Relaxed surfaces of CdZn3S4 (P-43m)

Miller indices refer to the conventional cell with roughly a = 5.5 Å. A slab's termination, or an adsorbate's site, needn't be the most stable one. Unless it was free, the lattice is the bulk crystal's, which may come from another functional.

A (110) slab (3 Cd, 12 S and 9 Zn atoms), relaxed in r2SCAN+rVV10 with the first 8 atoms held:
24
Lattice="5.4885 0 0 0 7.7618 0 0 0 24.1805" pbc="T T F"
S 1.442 3.881 11.071
Zn 2.744 1.94 11.169
Zn 2.744 5.821 11.169
S 1.442 0 11.267
Zn 0 0 13.11
S 4.047 1.842 13.11
Cd 0 3.881 13.11
S 4.047 5.92 13.11
S 1.541 0 7.049
S 1.292 3.881 7.219
Zn 2.412 1.977 7.725
Zn 2.412 5.784 7.725
Cd 0.085 0 9.097
Zn 0.034 3.881 9.166
S 4.095 2.029 9.264
S 4.095 5.733 9.264
S 1.462 0 14.95
Zn 2.775 1.936 15.11
Zn 2.775 5.826 15.11
S 1.451 3.881 15.154
Zn 5.121 3.881 16.522
Cd 5.162 0 16.642
S 3.949 2.056 17.098
S 3.949 5.705 17.098

A (100) slab (3 Cd, 12 S and 9 Zn atoms), relaxed in r2SCAN+rVV10:
24
Lattice="5.4885 0 0 0 5.4885 0 0 0 30.8454" pbc="T T F"
Zn 2.744 0 8.256
S 4.137 1.598 8.428
S 1.351 3.891 8.428
Cd 0 0 9.874
Zn 2.744 2.744 9.95
S 1.435 1.42 11.373
S 4.054 4.068 11.373
Zn 2.744 0 12.687
Zn 0 2.744 12.666
S 4.049 1.447 13.98
S 1.439 4.042 13.98
Cd 0 0 15.423
Zn 2.744 2.744 15.423
S 1.447 1.439 16.865
S 4.042 4.049 16.865
Zn 2.744 0 18.179
Zn 0 2.744 18.158
S 4.068 1.435 19.473
S 1.42 4.054 19.473
Zn 2.744 2.744 20.895
Cd 0 0 20.971
S 1.598 1.351 22.417
S 3.891 4.137 22.417
Zn 0 2.744 22.589

A (331) slab (9 Cd, 36 S and 27 Zn atoms), relaxed in r2SCAN+rVV10 with the first 24 atoms held:
72
Lattice="7.7618 0 0 3.8809 16.9166 0 0 0 24.8475" pbc="T T F"
S 2.039 7.5 11.031
S 5.723 7.5 11.031
S 7.762 16.116 10.967
S 3.881 16.071 11.159
Zn 1.94 0.445 11.362
Zn 5.821 0.445 11.362
Zn 3.881 8.903 11.362
Cd 7.762 8.903 11.362
S 3.881 4.542 12.227
S 5.723 12.842 12.29
S 9.801 12.842 12.29
S 7.762 4.497 12.418
Zn 1.94 5.787 12.621
Zn 5.821 5.787 12.621
Zn 3.881 14.246 12.621
Cd 7.762 14.246 12.621
S 1.842 1.268 13.549
S 5.92 1.268 13.549
S 3.881 9.884 13.486
S 7.762 9.839 13.677
Cd 3.881 2.671 13.88
Zn 7.762 2.671 13.88
Zn 5.821 11.129 13.88
Zn 9.702 11.129 13.88
S 7.762 0.286 7.171
S 5.936 8.409 7.165
S 9.588 8.409 7.165
S 7.762 16.9 7.262
Cd 3.881 9.428 7.883
Zn 1.982 0.912 8.011
Zn 5.779 0.912 8.011
Zn 7.762 9.354 8.004
S 7.762 5.474 8.313
S 3.881 5.346 8.438
S 5.909 13.737 8.43
S 9.615 13.737 8.43
Zn 1.959 6.604 8.623
Zn 5.802 6.604 8.623
Cd 3.881 15.124 8.604
Zn 7.762 15.039 8.673
S 7.762 10.824 9.782
S 2.043 2.226 9.914
S 5.719 2.226 9.914
Zn 3.881 3.67 9.914
Cd 7.762 3.674 9.885
Zn 5.808 12.103 9.935
Zn 9.716 12.103 9.935
S 3.881 10.78 9.985
S 1.863 6.696 14.832
S 5.899 6.696 14.832
S 3.881 15.303 14.791
S 7.762 15.199 15.003
Cd 3.881 8.127 15.24
Zn 7.762 8.068 15.183
Zn 5.831 16.534 15.175
Zn 9.692 16.534 15.175
Zn 1.939 4.767 15.899
Zn 5.823 4.767 15.899
Zn 7.762 13.179 15.9
Cd 3.881 13.236 15.978
S 7.762 3.626 16.15
S 5.92 11.91 16.212
S 9.603 11.91 16.212
S 3.881 3.691 16.428
Zn 3.881 1.51 17.139
Zn 5.859 9.86 17.24
Zn 9.664 9.86 17.24
Cd 7.762 1.411 17.263
S 2.084 0.232 17.447
S 5.677 0.232 17.447
S 7.762 8.694 17.46
S 3.881 8.898 17.688

A (310) slab (6 Cd, 24 S and 18 Zn atoms), relaxed in r2SCAN+rVV10 with the first 24 atoms held:
48
Lattice="5.4885 0 0 0 17.356 0 0 0 27.397" pbc="T T F"
Zn 2.744 4.339 11.529
Zn 2.744 13.017 11.529
S 4.047 17.268 11.485
S 4.047 8.766 11.573
S 1.442 14.797 12.309
Cd 0 1.736 12.397
Zn 0 10.414 12.397
S 1.442 6.031 12.485
S 4.047 12.061 13.221
S 4.047 3.559 13.309
Zn 2.744 7.81 13.265
Zn 2.744 16.488 13.265
S 1.442 9.59 14.045
Zn 0 5.207 14.132
Cd 0 13.885 14.132
S 1.442 0.824 14.22
Zn 2.744 2.603 15
S 4.047 6.855 14.956
Zn 2.744 11.281 15
S 4.047 15.708 15.044
S 1.442 4.383 15.78
Zn 0 0 15.868
Cd 0 8.678 15.868
S 1.442 12.973 15.956
S 3.733 1.899 7.993
Cd 5.35 0.24 8.107
S 1.513 16.224 8.967
Zn 4.972 3.281 9.362
S 3.837 5.16 9.641
S 3.878 14.077 9.726
Zn 2.627 0.754 9.797
Cd 5.476 12.4 9.835
S 1.367 2.632 10.495
Zn 5.451 15.559 10.654
S 1.625 11.069 10.766
Cd 5.168 6.743 10.94
Zn 2.392 6.278 16.375
S 4.264 1.854 16.671
Zn 2.715 14.799 16.742
S 4.034 10.539 16.796
Zn 2.742 0.503 17.297
Zn 5.425 12.261 17.609
S 1.233 16.381 17.641
S 1.369 7.683 17.794
Zn 2.297 9.676 18.013
S 4.194 14.057 18.455
Zn 2.68 12.655 19.002
S 1.17 11.177 19.346
